Relaxed structures from a DFT study of an O vacancy near the interface of SiO2 on the polar faces of GaN

They can include metastable forms and reference structures, such as a clean host or a free molecule. Learned potentials proposed many of the starting structures, and made any amorphous part.

A periodic cell (Ga79H6N75O72Si33, charge +1, net moment 1 μB), relaxed in r2SCAN:
265
Lattice="11.4786 0 0 -0.4415 11.4701 0 0.483 -0.349 25.1699" pbc="T T T"
N -0.264 9.169 0.147
N 8.446 7.192 0.478
N 4.552 11.04 0.617
N 9.367 4.142 0.664
N 6.247 4.838 0.74
N 3.218 5.657 0.746
N 0.136 6.361 0.703
N 5.376 7.975 0.67
N 2.214 8.733 0.709
N 1.864 0.362 0.79
N 1.008 3.388 0.843
N 10.292 1.171 0.902
N 7.17 1.876 0.9
N 7.717 10.323 0.881
N 4.096 2.65 0.975
Ga 10.292 7.69 1.13
Ga 8.011 5.404 1.25
Ga 7.166 8.516 1.336
Ga 4.02 9.279 1.255
Ga 6.714 0.069 1.404
Ga 3.687 0.814 1.365
Ga 8.945 2.405 1.433
Ga 11.107 4.653 1.367
Ga 4.989 6.159 1.374
Ga 1.868 6.93 1.381
Ga 0.561 1.632 1.485
Ga 5.86 3.146 1.531
Ga 2.755 3.924 1.458
Ga 0.885 10.099 1.478
Ga 9.446 10.884 1.6
N 8.042 5.476 3.239
N 10.242 7.777 3.162
N 3.632 0.85 3.341
N 11.119 4.687 3.319
N 4.963 6.222 3.317
N 1.871 6.98 3.325
N 7.152 8.511 3.285
N 4.056 9.277 3.252
N 6.698 0.095 3.359
N 0.555 1.644 3.411
N 8.919 2.42 3.384
N 5.842 3.163 3.443
N 2.745 3.933 3.386
N 0.961 10.048 3.374
N 9.335 10.859 3.522
Ga 0.075 6.495 3.91
Ga 8.494 7.247 3.905
Ga 5.383 8.012 3.942
Ga 1.874 0.365 4.016
Ga 7.162 1.872 4.019
Ga 4.062 2.639 4.015
Ga 0.974 3.442 4.005
Ga 9.345 4.218 3.965
Ga 6.299 4.972 3.98
Ga 3.205 5.718 3.982
Ga 2.316 8.77 3.957
Ga 10.665 9.526 3.97
Ga 7.565 10.291 4.008
Ga 4.499 11.043 3.982
Ga 10.257 1.176 4.059
N 0.972 3.44 5.935
N 9.346 4.225 5.914
N 6.285 4.981 5.929
N 3.211 5.733 5.919
N 0.091 6.501 5.883
N 8.487 7.259 5.88
N 5.399 8.023 5.912
N 2.322 8.805 5.914
N 10.71 9.533 5.921
N 4.513 11.065 5.944
N 1.865 0.363 5.954
N 10.264 1.157 5.999
N 7.151 1.892 5.955
N 4.056 2.665 5.965
N 7.593 10.299 5.957
Ga 11.121 4.71 6.538
Ga 1.881 7.011 6.511
Ga 6.722 0.11 6.587
Ga 3.627 0.87 6.579
Ga 0.569 1.659 6.595
Ga 8.912 2.44 6.554
Ga 5.838 3.197 6.562
Ga 2.726 3.967 6.568
Ga 8.035 5.494 6.588
Ga 4.965 6.246 6.587
Ga 10.24 7.769 6.551
Ga 7.164 8.518 6.578
Ga 4.086 9.285 6.591
Ga 0.983 10.054 6.588
Ga 9.381 10.804 6.553
N 1.914 7.03 8.441
N 6.744 0.125 8.542
N 3.624 0.884 8.528
N 0.587 1.655 8.546
N 8.902 2.444 8.479
N 5.826 3.216 8.512
N 2.697 3.995 8.507
N 11.123 4.699 8.484
N 10.243 7.781 8.504
N 7.181 8.536 8.545
N 9.415 10.799 8.506
N 8.018 5.495 8.556
N 4.973 6.256 8.55
N 4.108 9.298 8.569
N 0.995 10.072 8.567
Ga 10.246 1.161 9.027
Ga 0.144 6.505 9.002
Ga 7.148 1.936 9.139
Ga 4.03 2.716 9.065
Ga 9.354 4.211 9.141
Ga 4.529 11.115 9.137
Ga 1.884 0.378 9.236
Ga 0.959 3.446 9.2
Ga 6.254 4.974 9.244
Ga 3.197 5.756 9.185
Ga 8.495 7.265 9.207
Ga 5.446 8.011 9.215
Ga 2.314 8.778 9.16
Ga 10.726 9.53 9.213
Ga 7.656 10.323 9.169
N 10.217 1.181 10.906
N 3.97 2.759 10.948
N 0.221 6.519 10.866
N 7.119 1.955 11.085
N 9.345 4.207 11.086
N 3.216 5.76 11.113
N 2.359 8.798 11.12
N 7.728 10.36 11.119
N 4.527 11.147 11.13
N 0.89 3.425 11.226
N 8.502 7.261 11.184
N 5.479 8.049 11.24
N 1.912 0.398 11.292
N 6.212 4.96 11.264
N 10.778 9.485 11.265
Ga 4.12 9.334 11.489
Ga 11.099 4.842 11.602
Ga 6.793 0.16 11.696
Ga 3.725 1.042 11.706
Ga 0.42 1.571 11.722
Ga 8.911 2.415 11.676
Ga 5.713 3.127 11.71
Ga 10.342 7.593 11.667
Ga 9.526 10.905 11.677
Ga 2.707 3.995 11.806
Ga 8.01 5.449 11.793
Ga 1.882 6.991 11.797
Ga 7.271 8.611 11.886
Ga 1.078 10.034 11.935
Ga 4.904 6.269 11.956
O 10.642 6.066 13.049
O 10.994 0.368 13.194
O 4.915 2.131 13.197
H 2.715 3.945 13.335
H 1.676 6.933 13.308
O 6.704 -0.147 13.448
O 8.954 2.016 13.452
O 8.195 5.35 13.594
O 7.466 8.942 13.682
O 1.402 9.806 13.713
O 4.781 6.421 13.786
Si 9.636 5.605 14.242
Si 9.858 0.963 14.259
Si 7.145 10.365 14.389
Si 5.018 2.539 14.776
O 3.604 10.697 14.809
O 8.564 11.13 14.759
O 6.084 3.777 14.851
O 10.19 4.268 14.934
O 3.142 8.132 14.917
Si 2.42 9.57 14.914
Si 3.93 6.731 15.116
O 9.705 6.842 15.293
O 3.576 2.969 15.373
O 2.835 5.538 15.384
O 10.602 1.71 15.493
O 5.557 1.286 15.629
O 1.024 3.517 15.699
O 6.149 10.268 15.69
Si 4.81 11.176 15.8
Si 10.928 3.242 15.928
Si 2.528 4.056 15.955
O 7.386 5.994 16.037
Si 6.801 4.456 16.136
Si 8.584 7.052 16.419
O 1.669 9.708 16.364
O 4.797 6.904 16.52
O 8.368 8.668 16.573
O 7.932 3.439 16.68
O 10.653 10.124 17.02
O 5.641 4.559 17.277
O 4.211 11.011 17.293
O 10.38 3.443 17.463
Si 0.599 9.558 17.517
Si 9.106 9.79 17.479
O 2.632 4.117 17.556
O 8.187 11.104 17.648
Si 5.272 6.046 17.828
O 9.115 6.612 17.883
Si 8.843 3.334 18.024
O 0.492 8.079 18.168
O 6.584 6.549 18.678
Si 4.899 0.06 18.783
O 8.596 1.947 18.809
Si 8.042 0.446 18.938
Si 2.774 4.926 18.923
O 4.04 5.935 18.871
O 1.267 10.462 18.873
O 6.442 0.403 19.019
O 9.372 9.274 19.002
O 4.002 1.367 19.114
O 8.369 4.486 19.072
Si 8.114 6.089 19.05
O 1.448 5.808 19.243
Si 0.905 7.281 19.538
O 3.929 10.234 19.665
O 2.974 3.778 20.026
Si 2.479 9.733 20.041
O 2.163 8.184 20.111
O 1.68 1.519 20.213
Si 1.185 0.01 20.258
Si 3.199 2.211 20.251
Si 9.388 10.177 20.348
O 8.136 11.184 20.297
O 11.121 -0.276 20.413
O 8.54 6.744 20.455
O 11.17 7.208 20.601
O 1.759 10.619 21.19
Si 9.722 7.439 21.305
O 9.486 9.047 21.477
O 4.03 2.136 21.609
O 5.31 -0.047 22.33
Si 4.849 1.411 22.796
O 9.624 6.81 22.808
O 1.415 7.394 23.338
O 5.516 8.872 23.336
O 6.078 2.154 23.548
O 4.924 4.368 23.525
O 11.017 4.576 23.461
O 1.112 0.759 23.556
O 9.868 2.167 23.57
O 8.357 4.324 23.585
O 2.343 4.773 23.618
O 6.928 6.514 23.636
O 7.718 -0.317 23.832
O 4.219 6.795 23.793
O 8.176 8.617 23.817
O 2.184 9.979 23.75
Ga 5.531 10.599 23.791
O 3.667 1.044 23.916
Ga 0.831 5.732 23.918
Si 8.466 7.04 23.927
O 9.869 10.563 23.859
Si 9.794 3.707 24.008
Ga 6.61 3.926 23.965
Ga 10.872 0.801 24.126
Si 3.768 5.265 24.114
Si 5.654 7.49 24.064
Si 2.404 0.076 24.187
Si 8.391 10.127 24.29
Si 1.736 8.547 24.381
H 11.039 9.402 24.78
H 7.604 1.487 25.045
H 1.545 3.041 24.989
H 4.636 2.329 25.129

A periodic cell (Ga79H6N75O72Si33, charge +1, net moment 1 μB), relaxed in r2SCAN:
265
Lattice="11.4786 0 0 -0.4415 11.4701 0 0.483 -0.349 25.1699" pbc="T T T"
N 8.444 7.25 0.475
N 9.407 4.206 0.648
N 5.391 8.065 0.648
N 4.618 11.136 0.642
N 6.257 4.923 0.72
N 3.23 5.778 0.696
N 0.135 6.512 0.676
N 1.936 0.369 0.794
N 10.37 1.188 0.833
N 1.048 3.464 0.791
N 10.741 9.573 0.801
N 7.726 10.388 0.848
N 7.231 1.962 0.875
N 4.14 2.723 0.968
N 2.364 8.805 1.05
Ga 8.037 5.453 1.239
Ga 10.258 7.752 1.25
Ga 11.145 4.745 1.32
Ga 7.206 8.579 1.329
Ga 6.782 0.162 1.408
Ga 3.733 0.886 1.39
Ga 0.627 1.675 1.432
Ga 9.031 2.444 1.387
Ga 2.797 4 1.417
Ga 5.013 6.239 1.369
Ga 1.859 6.994 1.397
Ga 4.155 9.402 1.369
Ga 1.012 10.087 1.433
Ga 5.91 3.218 1.511
Ga 9.476 10.904 1.469
N 8.076 5.509 3.227
N 10.263 7.787 3.233
N 3.688 0.899 3.349
N 8.982 2.446 3.343
N 2.788 3.992 3.346
N 11.165 4.734 3.279
N 4.997 6.28 3.304
N 1.898 7.025 3.34
N 7.198 8.551 3.272
N 4.136 9.342 3.324
N 6.767 0.147 3.354
N 0.614 1.684 3.362
N 5.89 3.211 3.422
N 1.014 10.091 3.365
N 9.432 10.858 3.393
Ga 9.393 4.247 3.941
Ga 0.107 6.519 3.941
Ga 8.517 7.27 3.934
Ga 1.921 0.401 4.004
Ga 10.316 1.183 4.005
Ga 7.222 1.927 4.005
Ga 4.105 2.696 4.003
Ga 1.015 3.481 3.974
Ga 6.335 5.014 3.976
Ga 3.241 5.765 3.984
Ga 5.444 8.054 3.975
Ga 2.359 8.824 3.975
Ga 10.732 9.55 3.981
Ga 7.651 10.336 3.975
Ga 4.57 11.115 4.015
N 1.903 0.395 5.941
N 7.19 1.927 5.937
N 4.089 2.703 5.948
N 1.006 3.468 5.907
N 9.383 4.251 5.892
N 6.316 5.012 5.919
N 3.245 5.765 5.915
N 0.126 6.525 5.895
N 8.513 7.283 5.893
N 5.441 8.052 5.925
N 2.359 8.835 5.923
N 10.747 9.561 5.92
N 7.646 10.331 5.925
N 10.301 1.172 5.95
N 4.558 11.106 5.957
Ga 8.955 2.461 6.537
Ga 11.155 4.729 6.539
Ga 1.913 7.04 6.523
Ga 6.773 0.142 6.583
Ga 3.66 0.908 6.579
Ga 0.6 1.685 6.58
Ga 5.872 3.225 6.559
Ga 2.756 3.995 6.566
Ga 8.066 5.513 6.592
Ga 5 6.273 6.597
Ga 10.271 7.795 6.558
Ga 7.204 8.555 6.588
Ga 4.123 9.318 6.598
Ga 1.02 10.088 6.597
Ga 9.421 10.833 6.559
N 1.932 7.046 8.446
N 6.773 0.141 8.532
N 3.647 0.906 8.521
N 0.609 1.673 8.53
N 8.929 2.457 8.462
N 5.85 3.231 8.502
N 2.719 4.011 8.501
N 11.145 4.714 8.478
N 4.995 6.273 8.549
N 10.266 7.799 8.502
N 7.205 8.56 8.546
N 9.438 10.818 8.502
N 8.039 5.508 8.554
N 4.133 9.316 8.562
N 1.02 10.095 8.567
Ga 10.272 1.178 9.031
Ga 0.162 6.52 9.015
Ga 7.171 1.951 9.139
Ga 4.055 2.733 9.072
Ga 9.377 4.22 9.141
Ga 4.551 11.135 9.138
Ga 1.91 0.4 9.245
Ga 0.979 3.462 9.203
Ga 3.218 5.773 9.19
Ga 8.516 7.283 9.211
Ga 5.466 8.029 9.224
Ga 2.339 8.796 9.161
Ga 10.748 9.545 9.222
Ga 7.68 10.344 9.184
Ga 6.27 4.984 9.25
N 10.233 1.187 10.906
N 0.222 6.522 10.879
N 3.985 2.764 10.95
N 7.124 1.957 11.083
N 9.354 4.206 11.08
N 3.225 5.768 11.109
N 2.375 8.801 11.109
N 7.74 10.367 11.128
N 4.534 11.154 11.112
N 0.898 3.434 11.222
N 8.508 7.268 11.181
N 5.484 8.051 11.238
N 1.927 0.409 11.299
N 6.212 4.958 11.259
N 10.786 9.488 11.252
Ga 4.131 9.346 11.498
Ga 11.102 4.846 11.623
Ga 6.798 0.162 11.711
Ga 3.749 1.051 11.749
Ga 0.432 1.576 11.72
Ga 8.918 2.415 11.68
Ga 5.718 3.12 11.727
Ga 10.347 7.596 11.685
Ga 9.536 10.908 11.695
Ga 2.719 4.002 11.8
Ga 8.012 5.451 11.776
Ga 1.893 6.999 11.8
Ga 7.27 8.614 11.895
Ga 1.088 10.033 11.927
Ga 4.908 6.27 11.973
O 10.612 6.052 13.069
O 10.94 0.319 13.203
O 4.88 2.025 13.194
H 2.742 3.94 13.322
H 1.672 6.919 13.306
O 8.9 1.964 13.436
O 6.178 11.274 13.443
O 8.155 5.318 13.567
O 7.398 8.913 13.691
O 1.411 9.745 13.676
O 4.768 6.39 13.797
Si 9.581 5.579 14.25
Si 9.792 0.91 14.265
Si 7.052 10.33 14.407
Si 4.938 2.411 14.796
O 8.471 11.1 14.759
O 6.018 3.641 14.858
O 10.107 4.23 14.941
O 3.106 8.065 14.942
Si 2.346 9.492 14.947
O 3.519 10.631 14.924
Si 3.887 6.662 15.126
O 3.476 2.876 15.302
O 2.786 5.459 15.309
O 9.6 6.808 15.304
O 10.535 1.664 15.486
O 0.943 3.478 15.645
O 5.42 1.187 15.724
O 6.067 10.212 15.706
Si 10.856 3.195 15.923
Si 2.458 3.988 15.894
Si 4.71 11.068 15.944
O 7.313 5.852 16.033
Si 6.733 4.318 16.151
O 1.505 9.606 16.314
Si 8.47 6.945 16.439
O 4.724 6.765 16.554
O 8.147 8.528 16.638
O 7.871 3.305 16.68
O 10.448 9.91 16.826
O 5.576 4.419 17.292
O 10.316 3.364 17.462
O 2.588 4.046 17.483
Si 0.427 9.581 17.484
Si 8.972 9.667 17.46
O 4.181 10.807 17.452
O 8.044 10.977 17.657
Si 5.195 5.898 17.861
O 9.038 6.484 17.884
Si 8.782 3.208 18.025
O 0.401 8.111 18.201
O 0.85 10.717 18.583
O 6.515 6.399 18.713
O 8.531 1.822 18.8
Si 2.65 4.814 18.878
O 3.972 5.762 18.913
Si 4.828 -0.178 18.976
Si 7.954 0.327 18.963
O 9.339 9.219 18.986
O 6.362 0.284 19.127
O 8.303 4.352 19.081
O 1.335 5.736 19.121
Si 8.057 5.954 19.061
O 3.926 1.139 19.27
Si 0.878 7.243 19.481
O 2.757 3.615 19.937
O 3.983 10.017 19.944
Si 1.144 -0.214 20.111
O 2.212 7.974 20.054
O 1.61 1.314 20.348
Si 3.054 2.073 20.276
Si 9.363 10.11 20.345
O 8.093 11.097 20.315
O 8.526 6.593 20.467
O 10.646 11.069 20.544
O 11.164 7.152 20.607
Si 2.83 9.264 20.805
O 1.639 10.336 21.076
Si 9.697 7.373 21.261
O 9.367 8.946 21.453
O 3.908 2.237 21.64
O 5.341 0.115 22.348
Si 4.787 1.551 22.782
O 9.61 6.832 22.822
Si 2.752 8.495 23.054
O 5.499 9.024 23.302
O 1.41 7.66 23.356
O 1.201 0.457 23.522
O 10.053 2.258 23.547
O 5.929 2.418 23.54
O 11.057 4.717 23.49
O 5.013 4.876 23.458
O 2.33 5.029 23.536
O 8.385 4.355 23.583
O 6.902 6.628 23.62
O 7.722 -0.201 23.831
O 4.01 7.2 23.782
O 8.121 8.69 23.82
O 9.842 10.614 23.784
Ga 5.533 10.76 23.816
Ga 6.602 4.115 23.938
Ga 0.799 5.977 23.881
Si 8.47 7.123 23.922
O 2.676 9.92 23.907
Ga 10.972 0.798 24.029
O 3.683 1.113 23.953
Si 9.853 3.787 23.988
Si 3.723 5.498 24.093
Si 5.687 7.663 24.064
Si 2.548 -0.01 24.203
Si 8.382 10.21 24.248
H 1.575 3.121 24.937
H 7.667 1.562 25.021
H 11.195 9.344 24.953
H 4.706 2.37 25.122

A periodic cell (Ga79H6N75O72Si33, charge +2), relaxed in r2SCAN:
265
Lattice="11.4786 0 0 -0.4415 11.4701 0 0.483 -0.349 25.1699" pbc="T T T"
N 8.414 7.203 0.481
N 4.568 11.065 0.629
N 9.371 4.148 0.656
N 6.225 4.872 0.727
N 3.192 5.713 0.727
N 0.095 6.429 0.746
N 5.354 8.007 0.665
N 2.283 8.727 0.748
N 1.905 0.297 0.751
N 10.338 1.135 0.85
N 1.013 3.401 0.808
N 10.702 9.514 0.817
N 7.192 1.903 0.876
N 7.691 10.336 0.852
N 4.102 2.665 0.963
Ga 8.005 5.403 1.251
Ga 10.222 7.692 1.279
Ga 7.17 8.53 1.345
Ga 6.734 0.102 1.407
Ga 3.698 0.828 1.38
Ga 0.604 1.607 1.438
Ga 8.989 2.388 1.402
Ga 2.761 3.936 1.44
Ga 11.105 4.667 1.367
Ga 4.982 6.179 1.389
Ga 1.826 6.946 1.444
Ga 4.078 9.33 1.362
Ga 0.986 10.02 1.441
Ga 5.874 3.162 1.512
Ga 9.44 10.849 1.484
N 8.05 5.464 3.233
N 3.658 0.85 3.339
N 11.137 4.677 3.311
N 4.97 6.232 3.315
N 10.236 7.739 3.253
N 7.168 8.506 3.281
N 4.086 9.287 3.301
N 0.998 10.033 3.35
N 6.734 0.096 3.352
N 0.592 1.628 3.364
N 8.953 2.398 3.351
N 5.861 3.164 3.422
N 2.76 3.942 3.361
N 1.874 6.986 3.356
N 9.406 10.811 3.402
Ga 8.488 7.226 3.948
Ga 1.899 0.348 4.007
Ga 10.291 1.137 4.011
Ga 7.19 1.877 4.008
Ga 4.08 2.645 4.01
Ga 0.991 3.425 3.991
Ga 9.361 4.199 3.958
Ga 6.309 4.966 3.983
Ga 3.216 5.717 3.998
Ga 0.082 6.47 3.959
Ga 5.409 8.012 3.975
Ga 2.333 8.777 3.996
Ga 10.709 9.504 3.988
Ga 7.622 10.292 3.982
Ga 4.537 11.062 4.007
N 1.885 0.354 5.942
N 7.171 1.891 5.939
N 0.988 3.428 5.918
N 9.362 4.215 5.902
N 6.298 4.977 5.923
N 3.227 5.729 5.923
N 0.109 6.488 5.908
N 8.493 7.248 5.902
N 5.418 8.02 5.925
N 2.341 8.8 5.934
N 10.732 9.527 5.923
N 7.627 10.297 5.928
N 10.283 1.137 5.954
N 4.071 2.664 5.952
N 4.537 11.066 5.951
Ga 8.936 2.425 6.541
Ga 11.136 4.692 6.547
Ga 1.898 7.005 6.534
Ga 6.753 0.107 6.583
Ga 3.643 0.869 6.581
Ga 0.583 1.647 6.585
Ga 5.854 3.191 6.562
Ga 2.739 3.959 6.571
Ga 8.048 5.479 6.599
Ga 4.982 6.239 6.601
Ga 10.254 7.761 6.564
Ga 7.184 8.522 6.59
Ga 4.106 9.285 6.608
Ga 1.002 10.053 6.606
Ga 9.404 10.799 6.561
N 6.762 0.118 8.533
N 3.636 0.88 8.523
N 0.599 1.648 8.533
N 8.921 2.435 8.465
N 5.841 3.21 8.505
N 2.708 3.989 8.504
N 11.135 4.689 8.485
N 1.928 7.026 8.453
N 10.257 7.777 8.507
N 7.196 8.537 8.546
N 9.43 10.794 8.504
N 8.031 5.486 8.558
N 4.987 6.251 8.554
N 4.122 9.295 8.573
N 1.01 10.069 8.574
Ga 10.262 1.156 9.032
Ga 0.156 6.498 9.011
Ga 7.165 1.93 9.135
Ga 4.044 2.711 9.065
Ga 9.367 4.2 9.146
Ga 4.545 11.114 9.14
Ga 1.898 0.377 9.244
Ga 0.971 3.437 9.205
Ga 3.21 5.75 9.194
Ga 8.507 7.26 9.212
Ga 5.46 8.008 9.224
Ga 2.329 8.775 9.173
Ga 10.739 9.524 9.224
Ga 7.671 10.322 9.179
Ga 6.266 4.966 9.251
N 10.228 1.177 10.907
N 3.979 2.756 10.944
N 0.23 6.514 10.872
N 7.128 1.95 11.079
N 9.353 4.2 11.088
N 3.225 5.755 11.116
N 2.371 8.795 11.129
N 7.739 10.357 11.123
N 4.537 11.146 11.125
N 0.898 3.42 11.225
N 8.51 7.257 11.182
N 5.489 8.046 11.239
N 1.923 0.397 11.296
N 6.219 4.955 11.263
N 10.786 9.48 11.264
Ga 4.133 9.334 11.496
Ga 11.107 4.837 11.61
Ga 6.803 0.157 11.699
Ga 3.739 1.042 11.717
Ga 0.429 1.567 11.728
Ga 8.919 2.408 11.679
Ga 5.722 3.122 11.708
Ga 10.35 7.587 11.675
Ga 9.536 10.902 11.686
Ga 2.716 3.989 11.805
Ga 8.017 5.445 11.792
Ga 1.891 6.986 11.804
Ga 7.279 8.606 11.89
Ga 1.085 10.031 11.938
Ga 4.912 6.267 11.96
O 10.638 6.068 13.051
O 10.984 0.355 13.199
O 4.914 2.117 13.189
H 2.725 3.932 13.332
H 1.679 6.926 13.313
O 6.69 -0.168 13.446
O 8.936 1.994 13.448
O 8.187 5.356 13.593
O 7.46 8.928 13.686
O 1.38 9.799 13.716
O 4.778 6.44 13.785
Si 9.629 5.602 14.243
Si 9.844 0.947 14.264
Si 7.131 10.35 14.394
Si 5.007 2.531 14.769
O 6.064 3.777 14.84
O 3.584 10.697 14.803
O 8.548 11.117 14.767
O 10.178 4.253 14.913
O 3.119 8.13 14.928
Si 2.401 9.569 14.915
Si 3.914 6.731 15.112
O 9.696 6.828 15.306
O 3.562 2.955 15.361
O 2.825 5.529 15.354
O 10.585 1.699 15.495
O 5.552 1.28 15.621
O 1.01 3.505 15.671
O 6.126 10.256 15.689
Si 4.793 11.173 15.793
Si 10.915 3.234 15.915
Si 2.511 4.049 15.925
O 7.362 5.997 16.036
Si 6.781 4.456 16.127
Si 8.563 7.051 16.416
O 1.644 9.717 16.365
O 4.77 6.896 16.523
O 8.347 8.668 16.559
O 7.917 3.442 16.665
O 10.616 10.147 17.012
O 5.621 4.552 17.271
O 4.184 11.024 17.285
O 10.367 3.446 17.449
O 2.605 4.123 17.527
Si 0.559 9.574 17.501
Si 9.07 9.798 17.465
O 8.137 11.102 17.638
Si 5.244 6.034 17.827
O 9.083 6.624 17.89
Si 8.829 3.333 18.006
O 0.44 8.098 18.159
O 6.551 6.534 18.69
Si 4.866 0.074 18.773
O 8.58 1.948 18.793
Si 8.005 0.457 18.924
Si 2.724 4.934 18.89
O 4.006 5.923 18.869
O 1.232 10.467 18.873
O 6.404 0.432 19.019
Si 8.084 6.079 19.046
O 9.339 9.283 18.989
O 3.953 1.369 19.12
O 8.352 4.479 19.061
O 1.4 5.822 19.207
Si 0.864 7.293 19.516
O 3.902 10.243 19.657
O 2.879 3.784 19.998
Si 2.446 9.736 20.004
O 2.137 8.181 20.091
O 1.624 1.505 20.227
Si 3.124 2.224 20.225
O 8.537 -0.275 20.287
Si 1.147 -0.008 20.277
Si 9.34 10.181 20.336
O 10.644 11.177 20.437
O 8.516 6.716 20.463
O 11.15 7.23 20.612
O 1.74 10.593 21.188
Si 9.685 7.45 21.289
O 9.41 9.046 21.464
O 3.936 2.201 21.602
O 5.355 0.087 22.329
Si 4.787 1.51 22.772
O 9.6 6.854 22.818
O 5.47 8.949 23.312
O 1.155 0.433 23.488
O 10.018 2.211 23.545
O 5.897 2.4 23.54
O 11 4.676 23.482
O 4.985 4.874 23.465
O 8.354 4.323 23.584
O 2.288 4.971 23.563
O 6.886 6.576 23.631
O 1.326 7.617 23.586
O 2.664 9.911 23.745
O 7.683 -0.254 23.832
O 8.092 8.649 23.812
O 9.809 10.578 23.793
Ga 5.497 10.69 23.796
O 3.644 1.082 23.904
Ga 6.572 4.091 23.949
Si 8.451 7.087 23.933
O 3.943 7.155 23.874
Si 9.811 3.736 24
Ga 0.745 5.88 23.971
Ga 10.934 0.76 24.065
Si 3.681 5.426 24.131
Si 5.671 7.604 24.085
Si 2.515 -0.045 24.154
Si 2.61 8.341 24.18
Si 8.348 10.166 24.259
H 7.632 1.508 25.022
H 1.539 3.067 24.955
H 11.141 9.279 24.969
H 4.665 2.326 25.117
